Relaxed point defects in In7Ir8K15O30 (P-1)

Each is one defect in a periodic cell, named by the atoms that it adds and removes. Nearby atoms may have rearranged, and its site needn't be the most stable one. Unless it was free, the lattice is the bulk crystal's, which may come from another functional.

O in place of one Ir atom (In14Ir15K30O61, charge -1, atomic moments summing to 1.9 μB), loosely relaxed in r2SCAN:
120
Lattice="-0.4189 -11.8454 0.002 11.858 0.003 -0.0054 -0.4451 -5.0028 11.6333" pbc="T T T"
In 11.398 -11.796 0.008
In 6.055 -10.271 0.014
Ir 0.519 -8.691 0.026
In 10.022 -6.394 0.03
Ir 4.571 -4.72 0.002
In 7.777 -3.956 0.024
Ir 10.968 -3.15 0
Ir 2.289 -2.364 0
In 5.485 -1.572 0.008
Ir 8.686 -0.814 0.01
Ir 6.847 -7.029 0.051
O 4.526 -11.55 1.047
O 2.296 -9.265 0.982
O 6.335 -5.241 1.031
O 0.912 -3.626 0.977
O 4.068 -2.933 0.996
O 10.434 -1.372 1.025
O 1.887 -0.549 0.967
O 7.687 -11.114 1.103
O 11.298 -9.942 1.115
O 5.565 -8.373 1.095
O 8.548 -7.389 1.149
O 0.098 -6.918 1.115
O 3.266 -6.009 1.056
O 9.668 -4.412 1.06
O 7.332 -2.064 1.096
K 9.603 -11.261 2.819
K 7.42 -8.982 2.821
K 10.411 -8.198 2.796
K 3.195 -12.899 2.865
K 1.092 -10.564 2.93
K 1.903 -7.396 2.944
K 5.08 -6.551 2.942
K 11.455 -4.966 2.911
K 2.743 -4.227 2.9
K 5.874 -3.457 2.909
K 9.169 -2.569 2.938
K 0.438 -1.876 2.856
K 6.387 -12.121 3.021
K 4.141 -9.752 2.953
K 8.167 -5.72 2.972
O -0.469 -11.901 4.723
O 0.56 -8.714 4.744
O 10.021 -6.364 4.745
O 2.227 -2.431 4.749
O 5.003 -13.374 4.788
O 8.297 -12.581 4.824
O 5.966 -10.328 4.841
O 9.078 -9.463 4.817
O 3.625 -7.879 4.837
O 6.912 -7.067 4.826
O 1.438 -5.489 4.838
O 7.697 -3.961 4.786
O 11.002 -3.122 4.824
O 2.826 -11.024 4.852
O 4.589 -4.804 4.854
In 6.881 -13.951 5.842
Ir 10.069 -13.163 5.798
In 1.387 -12.389 5.806
Ir 4.588 -11.578 5.834
Ir 7.787 -10.794 5.808
In 10.981 -10.006 5.762
Ir 2.321 -9.214 5.816
In 5.509 -8.426 5.817
Ir 8.687 -7.644 5.795
In 0.016 -6.854 5.806
Ir 3.21 -6.061 5.827
Ir 6.397 -5.274 5.824
In 9.603 -4.469 5.833
Ir 0.913 -3.697 5.824
In 4.091 -2.901 5.828
O -0.028 -13.751 6.804
O 6.405 -12.048 6.795
O 9.569 -11.365 6.769
O 4.087 -9.78 6.816
O 7.396 -8.972 6.8
O 10.457 -8.173 6.837
O 1.905 -7.398 6.796
O 5.025 -6.528 6.818
O 8.195 -5.852 6.774
O 2.685 -4.271 6.808
O 8.763 -14.421 6.866
O 3.243 -12.855 6.878
O 0.991 -10.472 6.857
O 11.466 -4.961 6.901
O 5.938 -3.496 6.888
K -0.402 -11.819 8.608
K 1.778 -14.27 8.712
K 5.005 -13.37 8.661
K 2.809 -10.995 8.74
K 5.941 -10.312 8.706
K 9.124 -9.507 8.705
K 3.633 -7.89 8.722
K 6.915 -7.125 8.675
K 10.073 -6.452 8.697
K 4.535 -4.783 8.719
K 7.781 -4.075 8.691
K 8.293 -12.623 8.754
K 0.523 -8.646 8.767
K 1.396 -5.513 8.764
K 10.355 -14.973 8.921
O 6.636 -13.657 10.532
O 9.533 -4.85 10.536
O 0.556 -15.465 10.632
O 3.679 -14.798 10.58
O 7.965 -14.391 10.554
O 10.473 -13.013 10.558
O 1.381 -12.415 10.564
O 4.617 -11.513 10.638
O 7.708 -10.811 10.576
O 10.944 -9.93 10.587
O 5.452 -8.453 10.566
O 6.479 -5.326 10.563
O 2.354 -9.168 10.65
O 8.738 -7.603 10.658
O 0.052 -6.897 10.658
O 3.149 -6.035 10.651
Ir 2.331 -16.06 11.626
In 3.275 -12.903 11.628
In 0.931 -10.543 11.625

O in place of one Ir atom (In14Ir15K30O61, charge -3), loosely relaxed in r2SCAN:
120
Lattice="-0.4189 -11.8454 0.002 11.858 0.003 -0.0054 -0.4451 -5.0028 11.6333" pbc="T T T"
Ir 2.786 -11.034 0.008
In 5.961 -10.232 0.03
Ir 9.176 -9.427 0.029
Ir 0.502 -8.673 0.017
In 3.678 -7.863 0.011
Ir 6.884 -7.091 0.006
In 10.098 -6.195 0.004
In 7.933 -3.937 0.03
Ir 2.347 -2.345 0.014
In 11.838 -0.092 0.014
Ir 8.634 -0.632 0.094
O 10.992 -9.912 0.991
O 2.295 -9.238 1.014
O 8.653 -7.65 0.974
O 6.374 -5.3 0.962
O 4.146 -2.959 1.016
O 1.944 -0.52 1.014
O 4.56 -11.545 1.087
O 7.842 -10.67 1.09
O 5.543 -8.366 1.111
O 0.073 -6.894 1.099
O 3.292 -6.01 1.055
O 1.163 -3.667 1.106
O 7.353 -2.023 1.106
O 10.336 -1.033 1.178
O 9.429 -4.689 1.354
K 0.395 -1.894 2.741
K 0.959 -10.534 2.821
K 10.476 -8.138 2.827
K 11.494 -4.899 2.829
K 5.982 -3.489 2.844
K 9.236 -2.603 2.838
K 3.219 -12.934 2.852
K 6.496 -12.06 2.928
K 4.088 -9.763 2.947
K 7.362 -8.901 2.937
K 1.879 -7.361 2.906
K 5.057 -6.53 2.918
K 2.841 -4.236 2.919
K 9.577 -11.18 2.967
K 8.086 -5.94 2.964
O -0.456 -11.91 4.739
O 0.554 -8.729 4.744
O 2.245 -2.425 4.743
O 5.05 -13.365 4.754
O 8.306 -12.611 4.826
O 2.816 -11.039 4.843
O 5.969 -10.338 4.828
O 3.611 -7.893 4.82
O 10.008 -6.388 4.769
O 1.434 -5.505 4.819
O 7.711 -4.008 4.781
O 11.017 -3.145 4.818
O 9.088 -9.444 4.863
O 6.878 -7.082 4.892
O 4.622 -4.804 4.858
In 6.905 -13.973 5.817
Ir 10.087 -13.191 5.787
In 1.402 -12.396 5.8
Ir 4.6 -11.589 5.827
Ir 7.791 -10.814 5.804
In 11 -10.013 5.813
Ir 2.311 -9.229 5.815
In 5.474 -8.448 5.825
Ir 8.678 -7.646 5.837
In 0.015 -6.858 5.824
Ir 3.208 -6.063 5.801
In 9.612 -4.496 5.814
Ir 0.935 -3.708 5.796
In 4.126 -2.887 5.813
Ir 6.401 -5.279 5.85
O 9.575 -11.419 6.749
O 0.004 -13.784 6.773
O 6.415 -12.063 6.793
O 4.076 -9.8 6.822
O 7.372 -9.001 6.793
O 1.908 -7.408 6.778
O 4.984 -6.525 6.806
O 8.201 -5.839 6.814
O 2.72 -4.26 6.765
O 8.782 -14.447 6.878
O 3.288 -12.868 6.902
O 0.992 -10.492 6.881
O 10.449 -8.148 6.86
O 11.484 -4.968 6.881
O 5.971 -3.479 6.898
K 9.147 -9.672 8.584
K 6.761 -7.131 8.552
K 1.836 -14.273 8.747
K -0.403 -12.064 8.668
K 5.949 -10.292 8.738
K 1.499 -5.47 8.714
K 4.549 -4.753 8.716
K 10.561 -15.036 8.819
K 5.132 -13.363 8.774
K 8.307 -12.669 8.783
K 2.775 -10.986 8.781
K 3.586 -7.883 8.755
K 7.822 -4.018 8.769
K 0.398 -8.635 8.906
K 10.098 -6.438 8.911
O 11.046 -10.314 10.331
O 8.244 -7.119 10.469
O 0.283 -6.701 10.523
O 3.675 -14.751 10.56
O 1.401 -12.418 10.575
O 4.655 -11.539 10.631
O 7.723 -10.864 10.559
O 2.396 -9.14 10.647
O 5.489 -8.47 10.57
O 9.325 -8.267 10.579
O 3.203 -5.982 10.642
O 6.405 -5.213 10.563
O 9.084 -16.247 10.674
O 0.564 -15.465 10.677
O 6.943 -13.901 10.655
O 10.11 -13.216 10.679
In 0.887 -10.452 11.617
Ir 4.167 -9.734 11.627
In 5.078 -6.59 11.624

O in place of one Ir atom (In14Ir15K30O61, charge -5), loosely relaxed in r2SCAN:
120
Lattice="-0.4189 -11.8454 0.002 11.858 0.003 -0.0054 -0.4451 -5.0028 11.6333" pbc="T T T"
Ir 2.787 -11.02 0.02
Ir 9.188 -9.357 0.029
Ir 0.512 -8.641 0.011
In 3.705 -7.872 0.033
Ir 6.888 -7.072 0.009
Ir 4.635 -4.712 0
Ir 2.368 -2.322 0.038
In 11.808 -0.051 0.035
In 5.984 -10.205 0.076
Ir 8.547 -0.564 0.111
O 8.68 -7.574 0.933
O 6.413 -5.259 0.93
O 10.992 -9.863 1
O 2.292 -9.235 1.041
O 0.09 -6.837 1.05
O 4.169 -2.939 1.025
O 1.936 -0.496 1.038
O 4.546 -11.526 1.103
O 3.306 -6.016 1.079
O 1.202 -3.669 1.118
O 7.876 -10.534 1.171
O 5.518 -8.366 1.171
O 7.296 -1.929 1.188
O 10.287 -1.009 1.163
O 9.394 -4.682 1.537
K 10.454 -8.042 2.746
K 0.361 -1.907 2.699
K 3.237 -12.94 2.834
K 0.945 -10.521 2.819
K 11.507 -4.901 2.807
K 6.03 -3.482 2.799
K 9.204 -2.565 2.838
K 6.492 -11.99 2.936
K 4.078 -9.756 2.949
K 1.863 -7.358 2.884
K 5.069 -6.495 2.9
K 2.864 -4.232 2.912
K 9.583 -11.16 2.957
K 7.367 -8.831 2.953
K 8.025 -5.963 2.956
O -0.457 -11.921 4.715
O 0.541 -8.726 4.729
O 2.252 -2.428 4.72
O 5.049 -13.359 4.761
O 8.295 -12.616 4.82
O 2.814 -11.042 4.834
O 5.953 -10.329 4.844
O 3.609 -7.889 4.808
O 9.991 -6.399 4.772
O 1.43 -5.527 4.796
O 7.696 -4.011 4.799
O 11.009 -3.165 4.791
O 9.085 -9.446 4.86
O 6.858 -7.081 4.917
O 4.618 -4.797 4.86
In 6.901 -13.975 5.823
Ir 10.084 -13.208 5.756
In 1.399 -12.405 5.776
Ir 4.591 -11.589 5.835
Ir 7.785 -10.818 5.796
In 10.992 -10.017 5.803
Ir 2.301 -9.231 5.796
In 5.458 -8.447 5.835
Ir 8.669 -7.65 5.84
In -0.004 -6.86 5.822
Ir 3.198 -6.064 5.787
In 9.604 -4.511 5.807
Ir 0.931 -3.726 5.757
In 4.125 -2.887 5.81
Ir 6.392 -5.277 5.862
O 0.009 -13.823 6.719
O 9.574 -11.445 6.717
O 6.408 -12.062 6.796
O 0.989 -10.501 6.839
O 4.052 -9.8 6.827
O 7.361 -9.017 6.781
O 1.904 -7.408 6.76
O 4.959 -6.518 6.802
O 8.193 -5.849 6.81
O 2.705 -4.265 6.753
O 8.786 -14.455 6.866
O 3.276 -12.873 6.905
O 10.443 -8.147 6.854
O 11.489 -4.967 6.854
O 5.962 -3.472 6.907
K 9.164 -9.713 8.528
K 6.727 -7.172 8.519
K -0.413 -12.234 8.6
K 1.46 -5.475 8.723
K 4.532 -4.739 8.727
K 10.524 -15.101 8.84
K 1.849 -14.297 8.761
K 5.138 -13.356 8.807
K 8.317 -12.691 8.812
K 2.694 -10.975 8.811
K 5.935 -10.277 8.767
K 3.586 -7.856 8.759
K 7.831 -4.093 8.778
K 0.465 -8.591 8.863
K 10.002 -6.812 9.31
O -0.392 -10.477 10.097
O 7.66 -10.919 10.53
O 7.948 -7.044 10.493
O 3.685 -14.745 10.575
O 1.475 -12.489 10.577
O 4.636 -11.529 10.63
O 5.428 -8.461 10.551
O 0.3 -6.684 10.579
O 3.201 -5.962 10.647
O 6.32 -5.11 10.553
O 9.055 -16.216 10.689
O 0.556 -15.454 10.684
O 6.942 -13.888 10.658
O 10.137 -13.169 10.66
O 2.438 -9.09 10.656
O 9.531 -8.983 10.728
In 9.738 -10.931 11.5
In 0.974 -10.451 11.601
In 7.644 -8.842 11.59
In 5.121 -6.584 11.596

O in place of one Ir atom (In14Ir15K30O61, charge -2, atomic moments summing to 0.9 μB), loosely relaxed in r2SCAN:
120
Lattice="-0.4189 -11.8454 0.002 11.858 0.003 -0.0054 -0.4451 -5.0028 11.6333" pbc="T T T"
Ir 2.778 -11.049 0.013
In 5.964 -10.233 0.029
Ir 9.175 -9.423 0.026
Ir 0.506 -8.678 0.017
In 3.681 -7.871 0.011
Ir 6.881 -7.083 0.005
In 10.099 -6.197 0.005
In 7.942 -3.935 0.031
Ir 2.315 -2.358 0.015
In 11.828 -0.058 0.033
Ir 8.641 -0.64 0.086
O 10.991 -9.904 0.995
O 2.299 -9.256 1.007
O 8.651 -7.648 0.967
O 3.277 -6 1.046
O 6.359 -5.287 0.955
O 4.089 -2.941 0.985
O 1.928 -0.544 1.026
O 4.551 -11.563 1.075
O 7.845 -10.677 1.079
O 5.542 -8.364 1.101
O 0.086 -6.891 1.099
O 1.244 -3.619 1.089
O 7.356 -2.021 1.104
O 10.351 -1.051 1.159
O 9.443 -4.683 1.351
K 0.958 -10.528 2.837
K 10.47 -8.137 2.831
K 11.495 -4.902 2.836
K 5.969 -3.48 2.846
K 9.226 -2.599 2.847
K 0.374 -1.885 2.792
K 3.222 -12.912 2.887
K 6.499 -12.056 2.935
K 7.364 -8.902 2.935
K 1.884 -7.379 2.913
K 5.059 -6.537 2.918
K 9.568 -11.191 2.967
K 4.099 -9.766 2.952
K 8.085 -5.933 2.961
K 2.848 -4.26 2.964
O -0.457 -11.909 4.738
O 0.551 -8.729 4.746
O 2.243 -2.426 4.741
O 5.05 -13.366 4.753
O 8.304 -12.611 4.829
O 2.812 -11.035 4.844
O 5.969 -10.339 4.829
O 3.611 -7.895 4.822
O 10.007 -6.383 4.762
O 1.431 -5.506 4.817
O 7.705 -4.006 4.777
O 11.014 -3.146 4.819
O 9.086 -9.445 4.86
O 6.879 -7.08 4.888
O 4.622 -4.805 4.857
In 6.902 -13.973 5.82
Ir 10.085 -13.19 5.789
In 1.4 -12.395 5.804
Ir 4.599 -11.589 5.827
Ir 7.79 -10.813 5.807
In 10.993 -10.014 5.811
Ir 2.309 -9.229 5.816
In 5.478 -8.448 5.821
Ir 8.678 -7.644 5.834
In 0.01 -6.858 5.816
Ir 3.207 -6.064 5.801
In 9.606 -4.494 5.812
Ir 0.932 -3.708 5.796
In 4.129 -2.886 5.819
Ir 6.401 -5.279 5.851
O 0.004 -13.783 6.775
O 6.411 -12.062 6.795
O 9.573 -11.417 6.753
O 4.076 -9.8 6.82
O 7.374 -8.998 6.794
O 1.904 -7.406 6.78
O 4.984 -6.526 6.806
O 8.202 -5.837 6.815
O 2.72 -4.259 6.763
O 8.779 -14.446 6.878
O 3.285 -12.869 6.903
O 0.987 -10.492 6.882
O 10.447 -8.145 6.861
O 11.48 -4.969 6.883
O 5.967 -3.481 6.904
K 9.146 -9.662 8.592
K 6.77 -7.129 8.55
K 1.831 -14.275 8.742
K -0.414 -12.053 8.667
K 5.954 -10.288 8.734
K 3.602 -7.897 8.722
K 1.493 -5.462 8.674
K 4.548 -4.765 8.717
K 10.554 -15.018 8.808
K 5.126 -13.362 8.775
K 8.299 -12.662 8.778
K 2.778 -10.994 8.765
K 7.821 -4.008 8.765
K 0.393 -8.653 8.852
K 10.097 -6.424 8.894
O 11.067 -10.292 10.353
O 8.266 -7.139 10.468
O 0.37 -6.715 10.548
O 3.661 -14.774 10.572
O 1.407 -12.431 10.569
O 4.649 -11.526 10.639
O 7.725 -10.852 10.564
O 2.377 -9.13 10.634
O 5.479 -8.46 10.58
O 9.372 -8.25 10.592
O 6.413 -5.218 10.565
O 9.089 -16.252 10.671
O 0.555 -15.483 10.681
O 6.942 -13.893 10.659
O 10.114 -13.211 10.685
O 3.165 -6.025 10.669
In 0.904 -10.491 11.6
Ir 4.157 -9.728 11.622
In 5.098 -6.586 11.624

O in place of one Ir atom (In14Ir15K30O61, charge -4, atomic moments summing to 0.9 μB), loosely relaxed in r2SCAN:
120
Lattice="-0.4189 -11.8454 0.002 11.858 0.003 -0.0054 -0.4451 -5.0028 11.6333" pbc="T T T"
Ir 2.781 -11.019 0.017
Ir 9.178 -9.375 0.018
Ir 0.501 -8.637 0.01
In 3.69 -7.861 0.022
Ir 6.889 -7.077 0.007
Ir 4.631 -4.711 0
Ir 2.358 -2.329 0.035
In 11.828 -0.054 0.021
In 5.956 -10.198 0.055
Ir 8.597 -0.601 0.11
O 8.668 -7.601 0.936
O 6.403 -5.269 0.94
O 10.984 -9.874 0.99
O 2.289 -9.228 1.028
O 4.159 -2.942 1.03
O 1.934 -0.501 1.031
O 4.543 -11.524 1.101
O 7.854 -10.61 1.106
O 5.522 -8.365 1.15
O 0.079 -6.838 1.057
O 3.311 -6.007 1.07
O 1.187 -3.668 1.116
O 7.321 -1.948 1.168
O 10.285 -1.014 1.161
O 9.401 -4.681 1.489
K 0.368 -1.905 2.713
K 3.222 -12.934 2.849
K 0.948 -10.517 2.817
K 10.459 -8.056 2.753
K 11.505 -4.908 2.824
K 6.015 -3.487 2.821
K 6.476 -12.012 2.944
K 7.369 -8.869 2.933
K 1.867 -7.355 2.89
K 5.066 -6.509 2.911
K 2.857 -4.236 2.921
K 9.212 -2.587 2.857
K 9.577 -11.159 2.961
K 4.073 -9.751 2.954
K 8.044 -5.966 2.958
O -0.457 -11.92 4.711
O 0.548 -8.726 4.731
O 2.248 -2.432 4.729
O 5.047 -13.364 4.759
O 8.294 -12.616 4.813
O 2.812 -11.041 4.837
O 5.955 -10.33 4.838
O 3.609 -7.89 4.817
O 9.996 -6.399 4.772
O 1.438 -5.523 4.811
O 7.701 -4.015 4.797
O 11.014 -3.168 4.799
O 9.083 -9.445 4.854
O 6.865 -7.084 4.91
O 4.622 -4.804 4.867
In 6.901 -13.976 5.821
Ir 10.085 -13.207 5.756
In 1.398 -12.404 5.78
Ir 4.592 -11.59 5.831
Ir 7.784 -10.818 5.792
In 10.996 -10.017 5.794
Ir 2.303 -9.232 5.804
In 5.463 -8.447 5.834
Ir 8.672 -7.651 5.839
In 0.004 -6.862 5.823
Ir 3.205 -6.067 5.802
In 9.608 -4.512 5.814
Ir 0.933 -3.723 5.774
In 4.125 -2.89 5.814
Ir 6.397 -5.281 5.865
O 0.004 -13.812 6.732
O 9.575 -11.444 6.71
O 6.41 -12.061 6.792
O 4.059 -9.802 6.826
O 7.362 -9.012 6.784
O 10.448 -8.153 6.849
O 1.906 -7.411 6.772
O 4.976 -6.525 6.819
O 8.199 -5.85 6.819
O 2.712 -4.264 6.764
O 8.786 -14.452 6.866
O 3.277 -12.871 6.902
O 0.986 -10.503 6.851
O 11.487 -4.974 6.867
O 5.967 -3.476 6.91
K 9.158 -9.717 8.505
K -0.408 -12.184 8.614
K 6.765 -7.155 8.555
K 1.474 -5.476 8.72
K 4.548 -4.747 8.729
K 10.537 -15.077 8.827
K 1.841 -14.287 8.751
K 5.131 -13.348 8.788
K 8.314 -12.681 8.801
K 2.725 -10.977 8.797
K 5.94 -10.276 8.759
K 3.593 -7.864 8.76
K 7.83 -4.056 8.771
K 0.457 -8.614 8.873
K 10.05 -6.706 9.154
O -0.528 -10.438 10.178
O 7.676 -10.904 10.543
O 8.088 -7.056 10.535
O 3.675 -14.743 10.566
O 1.445 -12.456 10.572
O 4.641 -11.525 10.632
O 5.461 -8.446 10.569
O 0.289 -6.693 10.567
O 3.2 -5.965 10.649
O 6.37 -5.143 10.588
O 9.071 -16.237 10.68
O 0.555 -15.449 10.681
O 6.935 -13.891 10.65
O 10.12 -13.174 10.668
O 2.426 -9.103 10.656
O 9.475 -8.852 10.676
In 9.708 -10.936 11.519
In 0.958 -10.452 11.612
In 7.575 -8.877 11.618
In 5.091 -6.575 11.628

O in place of one In atom (In13Ir16K30O61, charge +1, atomic moments summing to 1.9 μB), loosely relaxed in r2SCAN:
120
Lattice="-0.4189 -11.8454 0.002 11.858 0.003 -0.0054 -0.4451 -5.0028 11.6333" pbc="T T T"
In 5.937 -10.248 0
In 3.674 -7.893 0.005
Ir 6.863 -7.105 0.003
In 10.05 -6.292 -0.003
O 10.373 -1.415 0.852
O 4.507 -11.565 1.029
O 7.847 -10.794 0.977
O 10.879 -9.685 0.956
O 2.244 -9.271 0.994
O 8.656 -7.683 0.96
O 0.026 -6.923 1.04
O 3.256 -6.004 1.048
O 6.349 -5.307 0.972
O 9.656 -4.39 1.049
O 0.916 -3.621 0.963
O 4.064 -2.923 0.967
O 2.145 -0.625 0.973
O 10.946 -12.251 1.084
O 5.543 -8.381 1.072
O 7.371 -2.049 1.059
K 0.774 -10.684 2.641
K 6.457 -12.052 2.946
K 9.536 -11.241 2.929
K 7.353 -8.928 2.937
K 1.863 -7.409 2.949
K 5.047 -6.55 2.948
K 8.183 -5.824 2.902
K 11.47 -4.94 2.941
K 2.76 -4.219 2.918
K 5.897 -3.473 2.893
K 0.492 -1.897 2.886
K 3.253 -12.879 2.968
K 4.05 -9.757 2.97
K 10.475 -8.142 2.964
K 9.189 -2.563 2.96
O 0.548 -8.734 4.747
O 7.718 -3.98 4.746
O 5.049 -13.361 4.754
O 8.299 -12.579 4.843
O -0.49 -11.903 4.753
O 2.795 -11.017 4.837
O 5.971 -10.319 4.821
O 3.605 -7.883 4.83
O 6.914 -7.05 4.824
O 10.013 -6.34 4.756
O 1.433 -5.481 4.833
O 4.594 -4.795 4.843
O 11.005 -3.108 4.838
O 2.24 -2.429 4.77
O 9.084 -9.438 4.851
In 6.885 -13.954 5.814
Ir 10.07 -13.16 5.821
In 1.389 -12.375 5.799
Ir 4.592 -11.572 5.807
Ir 7.783 -10.783 5.815
In 10.983 -10.001 5.801
Ir 2.308 -9.22 5.814
In 5.495 -8.419 5.809
Ir 8.683 -7.618 5.817
In 0.015 -6.842 5.832
Ir 3.206 -6.056 5.813
Ir 6.402 -5.265 5.813
In 9.602 -4.465 5.838
Ir 0.92 -3.692 5.826
In 4.112 -2.89 5.822
O -0.021 -13.747 6.808
O 6.398 -12.041 6.782
O 9.557 -11.361 6.795
O 4.082 -9.787 6.799
O 7.383 -8.956 6.794
O 1.906 -7.388 6.784
O 5.023 -6.516 6.796
O 8.191 -5.821 6.794
O 2.685 -4.276 6.802
O 8.765 -14.425 6.89
O 3.29 -12.849 6.875
O 0.984 -10.499 6.877
O 10.444 -8.115 6.88
O 11.475 -4.953 6.894
O 5.948 -3.481 6.875
K 1.849 -14.232 8.636
K 5.104 -13.362 8.735
K 8.241 -12.627 8.707
K -0.471 -11.912 8.672
K 2.819 -11.007 8.723
K 5.942 -10.285 8.68
K 9.119 -9.453 8.671
K 0.529 -8.687 8.666
K 3.626 -7.891 8.681
K 6.906 -7.087 8.651
K 4.518 -4.782 8.672
K 7.742 -3.954 8.669
K 10.569 -15.051 8.847
K 1.346 -5.493 8.834
K 10.113 -6.249 8.896
O 8.913 -16.211 10.642
O 0.679 -15.358 10.647
O 3.621 -14.775 10.563
O 10.091 -13.212 10.617
O 1.351 -12.447 10.565
O 7.733 -10.837 10.581
O 10.97 -9.926 10.563
O 2.343 -9.165 10.646
O 5.443 -8.457 10.558
O 8.727 -7.579 10.62
O 0.119 -7.078 10.625
O 3.15 -6.027 10.615
O 6.467 -5.264 10.58
O 6.931 -13.917 10.657
O 4.646 -11.532 10.657
Ir 2.289 -16.066 11.609
Ir 8.728 -14.485 11.614
Ir 0.019 -13.722 11.619
In 0.949 -10.55 11.618
Ir 4.129 -9.733 11.625
In 7.318 -8.943 11.622
Ir 10.551 -8.143 11.581
Ir 1.842 -7.354 11.609
In 5.044 -6.584 11.625
Ir 8.219 -5.753 11.603

O in place of one In atom (In13Ir16K30O61, charge -1, atomic moments summing to 1.9 μB), loosely relaxed in r2SCAN:
120
Lattice="-0.4189 -11.8454 0.002 11.858 0.003 -0.0054 -0.4451 -5.0028 11.6333" pbc="T T T"
Ir 6.862 -7.104 0.002
In 10.054 -6.287 0.008
In 7.765 -3.939 -0.002
In 5.496 -1.576 0.001
O 10.355 -1.439 0.925
O 7.841 -10.792 0.961
O 10.875 -9.676 0.962
O 2.257 -9.258 0.984
O 8.647 -7.661 0.979
O 6.35 -5.307 0.98
O 0.92 -3.631 0.953
O 4.08 -2.932 0.98
O 2.138 -0.631 0.959
O 10.938 -12.26 1.13
O 4.552 -11.567 1.064
O 5.541 -8.379 1.077
O 0.028 -6.876 1.076
O 3.259 -6.008 1.055
O 9.63 -4.414 1.072
O 7.349 -2.073 1.076
K 0.742 -10.711 2.55
K 3.247 -12.875 2.939
K 6.474 -12.057 2.925
K 9.529 -11.233 2.903
K 4.038 -9.764 2.946
K 7.36 -8.933 2.912
K 10.484 -8.14 2.94
K 1.855 -7.427 2.927
K 5.045 -6.551 2.936
K 8.183 -5.822 2.9
K 11.465 -4.926 2.925
K 2.752 -4.216 2.899
K 5.898 -3.474 2.886
K 9.19 -2.56 2.946
K 0.494 -1.909 2.859
O 7.719 -3.979 4.75
O 5.05 -13.361 4.751
O 8.298 -12.577 4.845
O -0.489 -11.9 4.752
O 2.798 -11.018 4.835
O 5.974 -10.317 4.814
O 9.084 -9.435 4.849
O 0.549 -8.732 4.75
O 3.607 -7.885 4.823
O 6.912 -7.052 4.821
O 10.015 -6.337 4.759
O 1.432 -5.486 4.828
O 4.593 -4.794 4.838
O 11 -3.108 4.841
O 2.246 -2.427 4.763
In 6.889 -13.954 5.815
Ir 10.07 -13.158 5.824
In 1.387 -12.376 5.791
Ir 4.594 -11.571 5.805
Ir 7.785 -10.782 5.816
In 10.985 -10.003 5.796
Ir 2.31 -9.22 5.814
In 5.496 -8.419 5.807
Ir 8.684 -7.616 5.817
In 0.016 -6.838 5.84
Ir 3.206 -6.057 5.81
Ir 6.401 -5.265 5.813
In 9.607 -4.463 5.85
Ir 0.921 -3.692 5.823
In 4.109 -2.89 5.82
O -0.015 -13.746 6.806
O 6.4 -12.04 6.784
O 9.559 -11.355 6.8
O 4.087 -9.784 6.799
O 7.382 -8.953 6.798
O 1.908 -7.388 6.785
O 5.023 -6.518 6.799
O 8.19 -5.82 6.795
O 2.687 -4.278 6.8
O 8.76 -14.426 6.897
O 3.289 -12.849 6.871
O 0.984 -10.5 6.874
O 10.443 -8.114 6.878
O 11.478 -4.953 6.9
O 5.946 -3.48 6.872
K 1.844 -14.237 8.659
K 5.103 -13.36 8.74
K 8.252 -12.636 8.726
K -0.466 -11.926 8.689
K 2.821 -11.005 8.725
K 5.944 -10.286 8.689
K 9.127 -9.444 8.691
K 0.524 -8.693 8.686
K 3.616 -7.882 8.701
K 6.917 -7.079 8.672
K 4.504 -4.78 8.686
K 7.739 -3.954 8.696
K 10.574 -15.056 8.904
K 1.33 -5.479 8.901
K 10.131 -6.235 8.958
O 3.646 -14.756 10.541
O 1.379 -12.416 10.54
O 10.966 -9.963 10.534
O 5.445 -8.462 10.549
O 8.929 -16.207 10.605
O 0.664 -15.367 10.62
O 6.908 -13.907 10.639
O 10.084 -13.186 10.625
O 4.644 -11.533 10.648
O 7.728 -10.834 10.572
O 2.349 -9.177 10.637
O 8.718 -7.592 10.621
O 0.122 -7.081 10.596
O 3.172 -6.036 10.622
O 6.431 -5.27 10.552
Ir 2.31 -16.066 11.616
In 5.493 -15.261 11.623
Ir 8.721 -14.475 11.612
Ir 0.023 -13.696 11.62
In 3.226 -12.899 11.626
In 0.942 -10.551 11.61
Ir 4.13 -9.736 11.624
Ir 10.541 -8.155 11.579
Ir 1.843 -7.352 11.612
Ir 8.22 -5.76 11.589
